Relaxed structures from a DFT study of these cases:
- bis(ethylcyclopentadienyl)ruthenium adsorbed on a full inhibitor layer of butanal (bound by butanal → C4H7O* + ½ H2; 5.9 per nm²) on bare Mo(110)
- the reaction Ru(EtCp)2 → C14H17Ru* + H* (by C-H scission; Ru(EtCp)2 = bis(ethylcyclopentadienyl)ruthenium) at a full inhibitor layer of butanal (bound by butanal → C4H7O* + ½ H2; 5.9 per nm²) on bare Mo(110)
- the reaction [C4H7O]* + Ru(EtCp)2 → EtCp* + [C4H7O]Ru(EtCp)* (Ru(EtCp)2 = bis(ethylcyclopentadienyl)ruthenium) at a full inhibitor layer of butanal (bound by butanal → C4H7O* + ½ H2; 5.9 per nm²) on bare Mo(110)
- the reaction Ru(EtCp)2 → Ru(EtCp)* + EtCp* (Ru(EtCp)2 = bis(ethylcyclopentadienyl)ruthenium) at a full inhibitor layer of butanal (bound by butanal → C4H7O* + ½ H2; 5.9 per nm²) on bare Mo(110)
- bis(ethylcyclopentadienyl)ruthenium adsorbed on a full inhibitor layer of butanal (bound by butanal → C4H7O* + ½ H2; 5.9 per nm²), less one molecule per cell, on bare Mo(110)
- the reaction Ru(EtCp)2 → C14H17Ru* + H* (by C-H scission; Ru(EtCp)2 = bis(ethylcyclopentadienyl)ruthenium) at a full inhibitor layer of butanal (bound by butanal → C4H7O* + ½ H2; 5.9 per nm²), less one molecule per cell, on bare Mo(110)
- the reaction [C4H7O]* + Ru(EtCp)2 → EtCp* + [C4H7O]Ru(EtCp)* (Ru(EtCp)2 = bis(ethylcyclopentadienyl)ruthenium) at a full inhibitor layer of butanal (bound by butanal → C4H7O* + ½ H2; 5.9 per nm²), less one molecule per cell, on bare Mo(110)
- the reaction Ru(EtCp)2 → Ru(EtCp)* + EtCp* (Ru(EtCp)2 = bis(ethylcyclopentadienyl)ruthenium) at a full inhibitor layer of butanal (bound by butanal → C4H7O* + ½ H2; 5.9 per nm²), less one molecule per cell, on bare Mo(110)

They can include metastable forms and reference structures, such as a clean host or a free molecule. Learned potentials proposed many of the starting structures, and made any amorphous part.

A slab (C50H81Mo88O9Ru), relaxed in r2SCAN+rVV10 with the first 44 atoms held:
229
Lattice="12.9631 0 0 -6.1003 11.8623 0 0 0 32.5" pbc="T T F"
Mo 6.482 0 6
Mo 9.15 0.539 6
Mo 11.819 1.078 6
Mo 1.525 1.618 6
Mo 4.194 2.157 6
Mo 6.863 2.696 6
Mo 9.532 3.235 6
Mo -0.762 3.774 6
Mo 1.906 4.314 6
Mo 4.575 4.853 6
Mo 7.244 5.392 6
Mo -3.05 5.931 6
Mo -0.381 6.47 6
Mo 2.288 7.01 6
Mo 4.957 7.549 6
Mo 7.625 8.088 6
Mo -2.669 8.627 6
Mo 0 9.166 6
Mo 2.669 9.706 6
Mo 5.338 10.245 6
Mo -4.957 10.784 6
Mo -2.288 11.323 6
Mo 0 0 8.223
Mo 2.669 0.539 8.223
Mo 5.338 1.078 8.223
Mo 8.007 1.618 8.223
Mo 10.676 2.157 8.223
Mo 0.381 2.696 8.223
Mo 3.05 3.235 8.223
Mo 5.719 3.774 8.223
Mo 8.388 4.314 8.223
Mo -1.906 4.853 8.223
Mo 0.763 5.392 8.223
Mo 3.431 5.931 8.223
Mo 6.1 6.47 8.223
Mo 8.769 7.01 8.223
Mo -1.525 7.549 8.223
Mo 1.144 8.088 8.223
Mo 3.813 8.627 8.223
Mo 6.482 9.166 8.223
Mo -3.813 9.706 8.223
Mo -1.144 10.245 8.223
Mo 1.525 10.784 8.223
Mo 4.194 11.323 8.223
Mo 11.814 1.067 10.447
Mo 1.517 1.593 10.417
Mo 4.18 2.162 10.435
Mo 9.544 3.234 10.38
Mo 2.287 7.027 10.431
Mo 7.63 8.091 10.445
Mo 0.003 9.187 10.413
Mo 5.319 10.237 10.44
Mo -4.959 10.765 10.404
Mo 9.128 0.52 10.495
Mo 6.86 2.685 10.506
Mo -0.752 3.773 10.468
Mo 1.901 4.302 10.451
Mo 4.599 4.853 10.495
Mo 7.251 5.399 10.49
Mo 9.912 5.919 10.471
Mo -0.375 6.462 10.498
Mo 4.964 7.547 10.483
Mo -2.664 8.611 10.478
Mo 2.674 9.722 10.464
Mo -2.296 11.327 10.454
Mo 0.372 11.86 10.472
Mo 2.668 0.525 12.549
Mo 10.639 2.193 12.526
Mo 12.908 0.09 12.551
Mo 7.956 1.745 12.615
Mo 2.972 3.141 12.555
Mo 8.461 4.268 12.644
Mo 3.414 5.888 12.582
Mo -1.445 7.612 12.587
Mo 1.167 8.014 12.642
Mo 6.515 9.139 12.602
Mo -3.808 9.69 12.633
Mo -1.168 10.178 12.632
Mo 5.255 1.044 12.736
Mo 0.394 2.695 12.694
Mo 5.578 3.804 12.709
Mo -1.962 4.763 12.696
Mo 0.815 5.412 12.684
Mo 6.297 6.545 12.716
Mo 8.753 7.011 12.72
Mo 3.816 8.578 12.651
Mo 1.538 10.714 12.678
Mo 4.233 11.37 12.757
O 7.074 0.471 14.025
O 3.865 4.298 14.066
O -2.417 6.445 14.1
O 3.822 7.177 14.23
O 10.52 0.975 14.294
O -0.202 4.322 14.25
O 6.239 5.13 14.279
O -4.013 8.523 14.34
O 2.992 10.612 14.318
C 11.714 0.306 14.514
C -0.064 1.183 14.516
C 2.599 7.785 14.52
H -0.445 10.449 14.528
C 7.561 4.811 14.602
C 1.419 6.936 14.622
C 7.762 9.151 14.623
H 6.815 2.882 14.75
C 7.797 3.372 14.693
C -1.077 11.405 14.657
C 5.907 0.667 14.762
H -0.454 2.174 14.787
H 1.741 5.885 14.753
C 6.572 8.346 14.774
H -4.432 11.855 14.914
H 6.833 7.295 14.958
H 2.698 8.568 15.267
H 4.628 9.152 15.329
H -5.089 10.014 15.279
H 5.552 11.409 15.292
C 1.117 0.817 15.389
H 1.8 1.672 15.373
C 3.911 4.281 15.437
H 7.984 5.481 15.35
C -2.671 6.245 15.425
H -2.867 10.507 15.431
H 3.889 2.233 15.517
C 0.232 4.158 15.539
H 0.107 8.357 15.549
H 6.019 1.291 15.647
H 9.741 3.186 15.623
H 1.316 4.076 15.628
H 10.034 5.215 15.642
C 2.981 10.925 15.63
H 8.77 1.758 15.704
H -0.393 6.699 15.713
C 0.478 7.343 15.738
C 8.714 2.846 15.783
C 5.557 8.847 15.8
C -2.102 11.217 15.756
H 3.49 0.302 15.934
H 3.956 5.271 15.874
H 3.916 11.317 16.005
C 3.909 3.138 16.118
H -2.369 8.186 16.131
H 1.017 10.372 16.088
H 5.958 9.754 16.27
C -2.607 7.16 16.388
H -1.629 4.078 16.49
H 5.004 6.869 16.469
C 1.959 10.747 16.47
C -0.553 4.04 16.611
C 0.8 0.448 16.829
C 5.249 7.839 16.901
H 6.966 11.473 16.896
H -0.984 9.783 16.968
C 1.121 7.268 17.122
C -1.511 10.735 17.083
C 8.22 3.225 17.18
H 1.935 7.987 17.23
H 0.342 1.294 17.343
H 7.189 2.885 17.326
H 8.226 4.307 17.338
H 1.531 6.269 17.296
H 1.703 0.167 17.374
H 4.396 8.168 17.502
H -0.804 11.46 17.49
C 3.964 2.989 17.601
H 6.099 7.708 17.572
C -2.846 6.822 17.823
H 7.962 6.895 17.776
H -2.302 10.591 17.824
H 9.903 0.481 17.947
H 4.801 2.321 17.853
H 3.073 2.436 17.934
H 0.387 7.472 17.907
C 2.034 11.075 17.931
H 8.837 2.764 17.957
H 0.97 3.498 18.012
C -0.044 3.914 18.015
H -2.815 5.735 17.956
H 5.008 4.82 18.107
H 7.441 0.037 18.154
H 3.252 4.955 18.19
H -4.253 8.44 18.189
C 8.779 7.358 18.331
H 4.138 10.642 18.273
C 4.095 4.287 18.383
H -2.035 7.235 18.434
C 3.42 11.449 18.445
H 11.821 2.089 18.508
H 0.046 4.914 18.459
H 1.65 10.223 18.506
H 7.008 10.165 18.786
C -0.971 3.09 18.908
H 11.017 3.576 18.992
H 8.638 7.143 19.393
H 1.493 1.303 19.55
H 4.126 4.094 19.457
H 3.391 11.653 19.517
C 6.999 10.565 19.809
H 6.344 11.442 19.782
C 2.055 0.466 19.938
H -0.56 2.99 19.915
C -4.579 11.015 20.157
C 3.434 0.471 20.312
H 4.107 1.315 20.26
H 5.411 9.235 20.437
H 7.026 8.6 20.732
C 6.423 9.509 20.743
C -3.51 10.212 20.676
C -2.336 11.021 20.772
H -3.579 9.17 20.95
H 1.928 3.139 21.04
H -1.368 10.698 21.125
H 1.075 4.597 21.577
H 6.392 9.878 21.77
C 1.587 3.695 21.916
Ru 2.214 0.007 22.047
H -0.24 2.583 22.207
H 2.47 4.008 22.475
C 0.664 2.834 22.771
H 12.508 0.148 23.226
C 1.279 1.559 23.261
C 0.587 0.32 23.455
H 0.328 3.416 23.638
C 2.628 1.36 23.701
H 3.414 2.099 23.686
C -4.601 11.229 24.002
C 2.764 0.012 24.156
H -4.826 10.204 24.256
H -2.436 11.423 24.544

A slab (C50H81Mo88O9Ru), relaxed in r2SCAN+rVV10 with the first 44 atoms held:
229
Lattice="12.9631 0 0 -6.1003 11.8623 0 0 0 32.5" pbc="T T F"
Mo 6.482 0 6
Mo 9.15 0.539 6
Mo 11.819 1.078 6
Mo 1.525 1.618 6
Mo 4.194 2.157 6
Mo 6.863 2.696 6
Mo 9.532 3.235 6
Mo -0.762 3.774 6
Mo 1.906 4.314 6
Mo 4.575 4.853 6
Mo 7.244 5.392 6
Mo -3.05 5.931 6
Mo -0.381 6.47 6
Mo 2.288 7.01 6
Mo 4.957 7.549 6
Mo 7.625 8.088 6
Mo -2.669 8.627 6
Mo 0 9.166 6
Mo 2.669 9.706 6
Mo 5.338 10.245 6
Mo -4.957 10.784 6
Mo -2.288 11.323 6
Mo 0 0 8.223
Mo 2.669 0.539 8.223
Mo 5.338 1.078 8.223
Mo 8.007 1.618 8.223
Mo 10.676 2.157 8.223
Mo 0.381 2.696 8.223
Mo 3.05 3.235 8.223
Mo 5.719 3.774 8.223
Mo 8.388 4.314 8.223
Mo -1.906 4.853 8.223
Mo 0.763 5.392 8.223
Mo 3.431 5.931 8.223
Mo 6.1 6.47 8.223
Mo 8.769 7.01 8.223
Mo -1.525 7.549 8.223
Mo 1.144 8.088 8.223
Mo 3.813 8.627 8.223
Mo 6.482 9.166 8.223
Mo -3.813 9.706 8.223
Mo -1.144 10.245 8.223
Mo 1.525 10.784 8.223
Mo 4.194 11.323 8.223
Mo 11.814 1.068 10.447
Mo 1.517 1.593 10.414
Mo 4.181 2.16 10.431
Mo 9.545 3.235 10.384
Mo 1.9 4.3 10.449
Mo 2.288 7.029 10.43
Mo 7.628 8.091 10.446
Mo 0.003 9.187 10.414
Mo 5.317 10.236 10.44
Mo -4.961 10.766 10.401
Mo 6.472 -0.001 10.473
Mo 9.129 0.522 10.493
Mo 6.861 2.686 10.508
Mo -0.754 3.772 10.47
Mo 4.6 4.854 10.495
Mo 7.252 5.397 10.493
Mo 9.911 5.919 10.473
Mo -0.376 6.461 10.5
Mo 4.965 7.545 10.486
Mo -2.663 8.612 10.475
Mo 2.674 9.721 10.462
Mo -2.294 11.328 10.451
Mo 2.671 0.525 12.547
Mo 10.637 2.185 12.535
Mo 2.972 3.138 12.549
Mo 12.913 0.091 12.55
Mo 7.963 1.741 12.614
Mo 3.414 5.895 12.576
Mo -1.445 7.615 12.589
Mo 1.162 8.008 12.647
Mo 6.511 9.139 12.599
Mo -3.807 9.701 12.621
Mo -1.168 10.181 12.634
Mo 5.256 1.044 12.736
Mo 0.392 2.689 12.694
Mo 5.571 3.797 12.707
Mo 8.467 4.273 12.656
Mo -1.973 4.762 12.709
Mo 0.818 5.412 12.676
Mo 6.3 6.545 12.726
Mo 8.756 7.018 12.71
Mo 3.796 8.586 12.666
Mo 1.541 10.709 12.672
Mo 4.24 11.369 12.75
O 7.1 0.458 14.024
O 3.849 4.302 14.057
O -2.388 6.453 14.12
O -0.211 4.322 14.225
O 3.817 7.166 14.229
O 10.528 0.951 14.305
O 6.222 5.112 14.278
O -4.001 8.544 14.319
O 3.021 10.57 14.302
C 11.725 0.285 14.516
C -0.057 1.166 14.528
C 2.592 7.77 14.523
H -0.445 10.45 14.544
C 7.54 4.795 14.612
C 1.411 6.921 14.626
C 7.762 9.155 14.599
H 6.819 2.856 14.738
C 7.792 3.36 14.695
C -1.064 11.412 14.663
C 5.93 0.67 14.752
H -0.45 2.154 14.802
H 1.725 5.868 14.763
C 6.593 8.312 14.752
H 6.913 7.27 14.906
H -4.429 11.833 14.937
H 2.692 8.547 15.277
H -5.106 10.007 15.271
H 5.571 11.374 15.281
C 1.117 0.794 15.41
H 1.805 1.646 15.403
C 3.859 4.275 15.428
H 7.946 5.464 15.37
C -2.724 6.337 15.438
H 4.655 9.053 15.433
H 3.965 2.23 15.493
C 0.209 4.137 15.517
H -2.82 10.508 15.522
H 6.05 1.292 15.636
H 1.279 3.941 15.601
H 0.122 8.362 15.552
C 3.02 10.87 15.619
H 8.831 1.765 15.676
H 9.722 3.248 15.666
H 9.855 5.354 15.682
H -0.41 6.712 15.71
C 0.472 7.341 15.739
C 8.712 2.845 15.787
C 5.607 8.727 15.844
C -2.073 11.263 15.785
H 3.49 0.34 15.904
H 3.826 5.261 15.875
H 3.969 11.221 15.999
C 3.914 3.13 16.101
H -2.229 8.26 16.073
H 1.036 10.385 16.072
H 5.026 6.716 16.341
C -2.613 7.288 16.361
H 6.016 9.599 16.371
H -1.644 4.306 16.466
C 1.992 10.722 16.457
C -0.583 4.127 16.588
C 0.786 0.418 16.848
C 5.355 7.616 16.857
H 6.967 11.43 16.904
C 1.109 7.252 17.125
H -0.961 9.922 17.11
C -1.44 10.905 17.132
C 8.164 3.148 17.183
H 1.942 7.949 17.234
H 7.158 2.732 17.297
H 1.49 6.243 17.302
H 1.687 0.152 17.405
H 0.306 1.254 17.358
H 8.088 4.223 17.368
H 6.26 7.366 17.415
H -0.682 11.637 17.416
H 8.119 8.26 17.534
C 3.929 2.971 17.584
H 4.583 7.903 17.577
C -3.032 7.094 17.78
H 9.989 0.375 17.949
H 4.788 2.343 17.858
H 3.056 2.373 17.883
H 9.474 6.105 17.896
H 0.377 7.477 17.907
H -2.195 10.895 17.922
C 2.082 11.026 17.922
H 8.797 2.712 17.96
H 0.897 3.456 17.974
C -0.096 3.922 17.988
H 4.862 4.85 18.129
H 7.517 0.006 18.159
H 3.099 4.893 18.169
C -4.006 8.187 18.229
H -3.513 9.16 18.252
H 4.172 10.522 18.255
H 11.655 2.144 18.352
C 3.971 4.268 18.378
H -2.155 7.11 18.442
C 3.479 11.349 18.437
H 0.037 4.894 18.48
H 1.671 10.179 18.486
C -1.076 3.101 18.825
H 10.944 3.642 18.942
H 7.034 10.322 19.014
H 8.564 7.989 19.228
H 1.479 1.523 19.508
H 3.984 4.069 19.451
H 3.459 11.542 19.512
H -0.677 2.901 19.822
H 6.325 11.682 19.859
C 2.03 0.734 19.999
C 6.985 10.818 19.992
H 4.07 1.624 20.297
C -4.608 11.311 20.34
C 3.398 0.786 20.413
H 5.384 9.545 20.701
H 1.708 3.506 20.803
C 6.385 9.853 21.007
C -3.555 10.574 20.975
C -2.385 11.393 21.019
H 6.991 8.95 21.102
H 0.849 4.999 21.218
H -3.633 9.569 21.363
H -1.431 11.116 21.442
C 1.381 4.139 21.63
H 6.325 10.319 21.992
Ru 2.127 0.502 22.149
H -0.421 3.039 22.073
H 2.275 4.514 22.132
C 0.491 3.355 22.587
C 1.135 2.146 23.19
H 12.403 0.69 23.27
H 0.164 4.017 23.399
C 0.472 0.913 23.498
H 3.252 2.779 23.573
C 2.483 2.026 23.66
C 1.401 0.043 24.148
C 2.647 0.734 24.249
H -4.899 10.902 24.493
H 3.557 0.344 24.682

A slab (C50H81Mo88O9Ru), relaxed in r2SCAN+rVV10 with the first 44 atoms held:
229
Lattice="12.9631 0 0 -6.1003 11.8623 0 0 0 32.5" pbc="T T F"
Mo 6.482 0 6
Mo 9.15 0.539 6
Mo 11.819 1.078 6
Mo 1.525 1.618 6
Mo 4.194 2.157 6
Mo 6.863 2.696 6
Mo 9.532 3.235 6
Mo -0.762 3.774 6
Mo 1.906 4.314 6
Mo 4.575 4.853 6
Mo 7.244 5.392 6
Mo -3.05 5.931 6
Mo -0.381 6.47 6
Mo 2.288 7.01 6
Mo 4.957 7.549 6
Mo 7.625 8.088 6
Mo -2.669 8.627 6
Mo 0 9.166 6
Mo 2.669 9.706 6
Mo 5.338 10.245 6
Mo -4.957 10.784 6
Mo -2.288 11.323 6
Mo 0 0 8.223
Mo 2.669 0.539 8.223
Mo 5.338 1.078 8.223
Mo 8.007 1.618 8.223
Mo 10.676 2.157 8.223
Mo 0.381 2.696 8.223
Mo 3.05 3.235 8.223
Mo 5.719 3.774 8.223
Mo 8.388 4.314 8.223
Mo -1.906 4.853 8.223
Mo 0.763 5.392 8.223
Mo 3.431 5.931 8.223
Mo 6.1 6.47 8.223
Mo 8.769 7.01 8.223
Mo -1.525 7.549 8.223
Mo 1.144 8.088 8.223
Mo 3.813 8.627 8.223
Mo 6.482 9.166 8.223
Mo -3.813 9.706 8.223
Mo -1.144 10.245 8.223
Mo 1.525 10.784 8.223
Mo 4.194 11.323 8.223
Mo 4.157 2.148 10.443
Mo 9.549 3.231 10.383
Mo -0.731 3.784 10.442
Mo 2.289 7.012 10.424
Mo 7.634 8.106 10.444
Mo 0.001 9.192 10.428
Mo 5.334 10.255 10.424
Mo -4.953 10.804 10.45
Mo 9.117 0.518 10.492
Mo 11.823 1.055 10.476
Mo 1.5 1.593 10.459
Mo 6.876 2.691 10.493
Mo 1.89 4.29 10.454
Mo 4.604 4.847 10.485
Mo 7.252 5.412 10.48
Mo 9.915 5.92 10.463
Mo -0.364 6.467 10.474
Mo 4.962 7.548 10.468
Mo -2.669 8.624 10.473
Mo 2.666 9.717 10.453
Mo -2.312 11.332 10.45
Mo 0.363 11.856 10.475
Mo 10.673 2.268 12.445
Mo -1.433 7.557 12.531
Mo 5.361 1.006 12.636
Mo 7.959 1.748 12.65
Mo 2.997 3.154 12.597
Mo 5.636 3.793 12.638
Mo 8.442 4.267 12.64
Mo -1.989 4.818 12.592
Mo 3.412 5.792 12.58
Mo 1.218 7.952 12.625
Mo 3.879 8.577 12.598
Mo 6.497 9.179 12.598
Mo -3.803 9.736 12.593
Mo 0.837 5.36 12.695
Mo 6.299 6.598 12.724
Mo 8.769 7.057 12.732
Mo -1.11 10.175 12.681
Mo 1.535 10.666 12.717
Mo 4.204 11.255 12.703
Mo 12.855 0.143 12.774
Mo 2.671 0.523 12.785
Mo 0.346 2.7 12.765
H 3.853 1.74 13.618
O 10.055 1.06 14.014
O 6.924 0.498 14.06
O 4.026 4.294 14.126
O 6.491 5.028 14.133
O -2.464 6.423 14.059
O 3.948 7.11 14.132
O -3.998 8.585 14.322
O 0.069 4.211 14.356
C 2.729 7.745 14.421
O 2.931 10.584 14.4
C 11.208 0.357 14.46
H -2.093 9.531 14.514
C -0.343 11.682 14.509
C 7.758 4.767 14.643
C 7.753 9.206 14.566
C -0.046 10.247 14.6
H 1.825 5.872 14.693
C 1.535 6.937 14.664
C 6.595 8.349 14.735
C -0.588 1.176 14.806
H -0.909 2.228 14.837
C 8.107 3.378 14.801
H 7.247 2.714 14.934
H 6.918 7.305 14.904
H -0.889 8.301 14.897
C 2.683 0.17 15.059
H 2.88 8.571 15.105
C -1.15 9.344 15.084
H 0.907 10.021 15.069
H -5.111 10.06 15.231
H -2.785 11.163 15.216
H 4.846 11.514 15.243
H 5.251 0.347 15.318
H 8.129 5.52 15.335
H -4.412 11.697 15.317
C -2.265 6.219 15.401
H 1.775 3.979 15.509
C 4.146 4.564 15.472
H 8.605 0.341 15.628
H 10.032 3.83 15.622
C 0.688 4.041 15.555
H -1.41 5.58 15.587
C 2.721 11.139 15.622
H 9.625 2.141 15.697
H 5.253 9.765 15.658
H 4.007 1.751 15.78
C 9.209 3.135 15.814
H 3.56 5.415 15.796
H 5.549 3.096 15.86
H 4.797 8.093 15.865
C 5.65 8.768 15.852
C 0.916 7.327 16.004
H 0.8 8.407 16.026
C 3.1 1.239 16.1
H 2.353 2.032 16.147
H -0.075 6.9 16.145
C -0.132 0.765 16.213
H 9.124 7.362 16.174
H 6.968 11.559 16.217
C 4.963 3.905 16.286
C -3.004 6.707 16.395
H 0.77 1.291 16.499
C -1.518 9.524 16.547
H -1.044 3.948 16.717
C 0.042 3.921 16.715
H -2.5 9.108 16.767
H 2.926 9.406 16.811
C 2.701 10.466 16.778
H -1.531 10.572 16.801
H 2.818 7.327 17.05
H 10.882 0.38 17.131
C 8.709 3.301 17.246
C 1.801 6.95 17.18
C 6.326 8.734 17.222
H -0.778 9.036 17.186
C 11.775 0.984 17.3
H 1.86 5.87 17.288
H 7.169 9.428 17.278
H 11.463 2.026 17.357
H 7.874 2.622 17.444
H 8.361 4.319 17.43
H 6.714 7.735 17.436
C 3.381 0.624 17.461
H 4.926 6.327 17.59
H 5.552 1.086 17.736
C 5.189 4.182 17.735
C -2.668 6.46 17.839
H 1.795 3.914 17.921
H 6.268 4.141 17.914
H 8.431 0.332 17.971
H 9.495 3.074 17.972
C 0.724 3.712 18.026
H -2.367 5.42 17.984
H 5.62 8.996 18.016
H -4.6 11.395 17.987
C 4.679 0.541 18.071
H -1.795 7.064 18.12
H 1.413 7.364 18.116
C 2.321 11.104 18.077
C -3.556 11.579 18.188
H 12.185 0.704 18.277
H 0.671 2.657 18.319
H 4.772 3.351 18.323
H 3.565 5.497 18.334
C 4.65 5.505 18.253
H 1.283 10.832 18.312
H 8.257 6.215 18.566
H 8.875 7.861 18.679
H 0.024 5.611 18.822
C 9.15 6.808 18.781
C 0.098 4.568 19.128
H 4.248 10.967 19.076
C -1.437 11.395 19.088
H 5.05 5.731 19.244
C 3.211 10.673 19.242
C -2.768 10.879 19.155
H -0.915 4.219 19.349
H 3.187 9.587 19.362
Ru 3.35 1.085 19.726
H -0.597 11.074 19.687
H 6.575 1.778 19.828
H 9.427 6.63 19.822
H -3.117 10.104 19.821
H 2.95 4.015 19.959
H 0.67 4.529 20.054
H 2.876 11.121 20.18
H 5.575 3.989 20.404
C 2.994 3.101 20.532
H 0.859 2.398 20.589
C 6.686 2.197 20.829
C 1.89 2.257 20.869
H 7.654 2.699 20.89
C 4.184 2.556 21.117
C 5.55 3.171 21.125
H 6.695 1.365 21.537
C 2.387 1.188 21.668
C 3.795 1.367 21.817
H 1.803 0.376 22.075
H 5.713 3.629 22.109
H 4.458 0.713 22.364

A slab (C50H81Mo88O9Ru), relaxed in r2SCAN+rVV10 with the first 44 atoms held:
229
Lattice="12.9631 0 0 -6.1003 11.8623 0 0 0 32.5" pbc="T T F"
Mo 6.482 0 6
Mo 9.15 0.539 6
Mo 11.819 1.078 6
Mo 1.525 1.618 6
Mo 4.194 2.157 6
Mo 6.863 2.696 6
Mo 9.532 3.235 6
Mo -0.762 3.774 6
Mo 1.906 4.314 6
Mo 4.575 4.853 6
Mo 7.244 5.392 6
Mo -3.05 5.931 6
Mo -0.381 6.47 6
Mo 2.288 7.01 6
Mo 4.957 7.549 6
Mo 7.625 8.088 6
Mo -2.669 8.627 6
Mo 0 9.166 6
Mo 2.669 9.706 6
Mo 5.338 10.245 6
Mo -4.957 10.784 6
Mo -2.288 11.323 6
Mo 0 0 8.223
Mo 2.669 0.539 8.223
Mo 5.338 1.078 8.223
Mo 8.007 1.618 8.223
Mo 10.676 2.157 8.223
Mo 0.381 2.696 8.223
Mo 3.05 3.235 8.223
Mo 5.719 3.774 8.223
Mo 8.388 4.314 8.223
Mo -1.906 4.853 8.223
Mo 0.763 5.392 8.223
Mo 3.431 5.931 8.223
Mo 6.1 6.47 8.223
Mo 8.769 7.01 8.223
Mo -1.525 7.549 8.223
Mo 1.144 8.088 8.223
Mo 3.813 8.627 8.223
Mo 6.482 9.166 8.223
Mo -3.813 9.706 8.223
Mo -1.144 10.245 8.223
Mo 1.525 10.784 8.223
Mo 4.194 11.323 8.223
Mo 1.492 1.597 10.449
Mo 4.157 2.151 10.43
Mo 9.551 3.235 10.392
Mo -0.749 3.78 10.45
Mo 2.296 7.014 10.421
Mo 7.634 8.11 10.433
Mo 0.006 9.189 10.432
Mo 2.667 9.719 10.449
Mo 5.328 10.244 10.419
Mo -4.951 10.813 10.449
Mo -2.307 11.327 10.445
Mo 9.112 0.515 10.49
Mo 11.811 1.049 10.471
Mo 6.879 2.697 10.485
Mo 1.89 4.286 10.456
Mo 4.604 4.842 10.486
Mo 7.262 5.41 10.486
Mo 9.913 5.916 10.476
Mo -0.369 6.461 10.487
Mo 4.967 7.544 10.466
Mo -2.661 8.626 10.47
Mo 0.354 11.857 10.481
Mo 10.655 2.222 12.471
Mo -1.444 7.564 12.514
Mo 5.324 1.036 12.621
Mo 7.941 1.77 12.631
Mo 3.005 3.15 12.566
Mo 3.396 5.816 12.575
Mo 3.867 8.569 12.605
Mo 6.505 9.17 12.595
Mo -3.799 9.754 12.587
Mo 12.82 0.104 12.731
Mo 5.591 3.729 12.655
Mo 8.456 4.266 12.676
Mo -1.95 4.769 12.665
Mo 0.836 5.389 12.675
Mo 6.315 6.589 12.708
Mo 8.751 7.105 12.717
Mo 1.231 7.961 12.653
Mo -1.112 10.2 12.702
Mo 1.564 10.641 12.709
Mo 4.213 11.26 12.719
Mo 2.725 0.529 12.787
Mo 0.292 2.709 12.76
H 1.93 2.133 13.721
O 6.948 0.468 13.982
O -2.509 6.458 14.025
O 10.094 1.023 14.074
O 4.034 4.276 14.09
O 6.528 4.98 14.072
O 3.968 7.088 14.144
O -0.113 4.313 14.297
O -3.965 8.615 14.324
C 2.767 7.754 14.443
O 2.945 10.588 14.417
C 11.269 0.336 14.469
H -2.045 9.484 14.502
C -0.318 11.666 14.475
C 7.792 9.242 14.566
C -0.011 10.233 14.603
C 7.753 4.689 14.665
H 1.776 5.915 14.712
C 1.546 6.996 14.724
C 6.635 8.382 14.739
C -0.53 1.188 14.755
H -0.902 2.227 14.773
C 8.062 3.291 14.805
H 7.178 2.646 14.891
H 6.961 7.341 14.921
C 2.856 0.278 15.024
H -0.821 8.296 14.95
H 2.946 8.581 15.121
C -1.11 9.336 15.104
H 0.945 10.013 15.067
H 1.821 0.009 15.214
H -5.069 10.108 15.216
H -2.678 11.241 15.243
H 5.314 0.35 15.293
H 4.95 11.489 15.261
C 4.03 4.545 15.431
H 8.087 5.422 15.391
C -2.296 6.351 15.374
H 1.524 3.977 15.496
C 0.446 4.131 15.53
H 5.107 9.696 15.494
H 8.357 0.255 15.641
H -1.319 5.94 15.589
C 2.707 11.128 15.64
H 4.175 1.876 15.713
H 9.59 2.079 15.736
H 3.19 5.154 15.742
H 9.873 3.8 15.809
C 5.652 8.811 15.816
C 9.096 3.033 15.884
H 4.908 8.021 15.914
C 3.267 1.365 16.04
H 5.81 3.591 15.978
H 2.517 2.158 16.068
H 8.86 7.114 16.136
C 1.028 7.372 16.116
C -0.008 0.864 16.159
H 0.946 8.457 16.182
H -5.747 11.696 16.184
C 4.952 4.163 16.306
H 0.035 6.972 16.314
H 0.839 1.495 16.412
C -3.139 6.667 16.355
C -1.529 9.545 16.556
C -0.208 4.076 16.69
H -1.288 4.179 16.709
H -2.583 9.307 16.695
H 3.396 9.531 16.83
C 2.941 10.515 16.807
H -1.363 10.569 16.864
H 2.996 7.263 17.042
H 11.086 0.268 17.11
C 1.975 6.919 17.225
H -0.943 8.898 17.213
C 6.301 9.068 17.177
H 6.927 9.96 17.172
C 11.893 0.985 17.254
H 11.447 1.98 17.274
H 7.67 2.309 17.348
C 8.465 3.058 17.276
H 1.997 5.834 17.304
C 3.542 0.786 17.415
H 8.02 4.028 17.507
H 5.295 6.653 17.489
H 6.933 8.23 17.474
H 5.675 1.366 17.715
C 4.89 4.555 17.745
H 6.75 5.684 17.654
C -2.787 6.424 17.794
H 1.566 3.923 17.865
H -1.709 6.54 17.925
H -4.392 11.469 17.921
H 8.049 0.118 17.997
C 4.83 0.778 18.046
C 0.483 3.827 17.993
H 3.854 4.749 18.035
C 5.726 5.804 18.018
H 5.542 9.206 17.954
H 9.201 2.825 18.052
H 9.957 5.381 18.058
C 2.613 11.122 18.136
C -3.365 11.716 18.144
H 12.34 0.788 18.234
H 1.66 7.317 18.192
H 0.334 2.787 18.297
H 5.225 3.718 18.364
H -3.389 8.382 18.523
H 3.525 11.514 18.607
H 1.045 9.72 18.686
H 8.361 7.122 18.756
C -3.53 7.329 18.77
H 0.092 5.788 18.854
C -0.029 4.736 19.11
H 5.772 6.053 19.082
C 1.983 10.109 19.089
C -2.564 11.083 19.146
C -1.258 11.664 19.091
H 2.657 9.263 19.247
H -1.092 4.558 19.285
Ru 3.414 1.289 19.664
H -0.418 11.405 19.715
H 6.551 2.362 19.836
H -3.176 7.169 19.791
H -2.887 10.311 19.828
H 2.743 4.181 19.861
H 0.495 4.56 20.048
H 1.779 10.556 20.064
H 0.79 2.379 20.42
C 2.851 3.276 20.437
H 5.303 4.448 20.452
C 1.819 2.335 20.739
C 6.593 2.768 20.849
H 7.5 3.369 20.945
C 4.061 2.849 21.072
C 5.352 3.604 21.142
H 6.676 1.925 21.538
C 2.383 1.32 21.566
C 3.762 1.632 21.765
H 1.861 0.462 21.961
H 5.439 4.039 22.145
H 4.46 1.05 22.348
